Relaxed surfaces of LiTaO3 (R3c)

Miller indices refer to the conventional cell with roughly a = 5.2 Å, c = 13.8 Å. A slab's termination, or an adsorbate's site, needn't be the most stable one. Unless it was free, the lattice is the bulk crystal's, which may come from another functional.

A (11-20) slab with NH3 added as an adsorbate (H3Li6NO18Ta6), relaxed in r2SCAN with the first 18 atoms held:
34
Lattice="5.4736 0 0 0.6528 7.478 0 0 0 23.3252" pbc="T T F"
O 1.462 5.43 6.249
O 1.391 1.23 6.928
O 5.025 3.492 7.161
Ta 5.842 5.279 7.586
Ta 5.399 1.676 7.814
O 5.326 7.216 7.836
Li 2.728 0.258 7.861
Li 3.225 3.717 8.024
O 3.458 1.98 8.768
O 1.649 4.787 8.848
O 4.386 4.787 9.409
O 0.722 1.98 9.488
O 2.843 7.18 9.772
Li 0.03 0.019 10.413
Ta 2.546 1.641 10.413
Li 0.356 3.758 10.413
Ta 2.873 5.38 10.413
O 2.516 3.441 11.053
O 0.979 5.676 11.29
O 3.963 1.096 11.524
O 1.23 1.027 11.916
O 3.725 5.655 12.076
Li 3.496 7.425 12.774
O 5.025 3.455 12.903
Li 3.055 3.95 12.886
Ta 5.731 5.348 12.975
Ta 5.419 1.508 13.258
O 5.355 7.125 13.649
O 1.714 4.887 13.892
O 1.129 1.624 14.557
H 2.789 1.85 14.835
N 3.823 1.905 14.938
H 4.031 2.793 15.382
H 4.079 1.189 15.611

A (11-20) slab with NH3 added as an adsorbate (H3Li6NO18Ta6), relaxed in r2SCAN with the first 18 atoms held:
34
Lattice="5.4736 0 0 0.6528 7.478 0 0 0 23.3252" pbc="T T F"
O 1.462 5.43 6.249
O 1.391 1.23 6.928
O 5.025 3.492 7.161
Ta 5.842 5.279 7.586
Ta 5.399 1.676 7.814
O 5.326 7.216 7.836
Li 2.728 0.258 7.861
Li 3.225 3.717 8.024
O 3.458 1.98 8.768
O 1.649 4.787 8.848
O 4.386 4.787 9.409
O 0.722 1.98 9.488
O 2.843 7.18 9.772
Li 0.03 0.019 10.413
Ta 2.546 1.641 10.413
Li 0.356 3.758 10.413
Ta 2.873 5.38 10.413
O 2.516 3.441 11.053
O 1.008 5.717 11.294
O 4.066 1.097 11.426
O 3.738 5.649 12.057
O 1.514 1.068 12.156
O 5.092 3.42 12.511
Li 3.62 7.366 12.731
Li 3.093 3.975 12.816
Ta 5.724 5.308 13.009
Ta 5.413 1.535 13.073
O 5.393 7.174 13.523
O 1.746 4.836 13.87
O 0.235 1.982 14.743
H 3.533 4.83 14.938
N 4.556 4.776 14.948
H 4.85 3.824 15.192
H 4.885 5.395 15.682
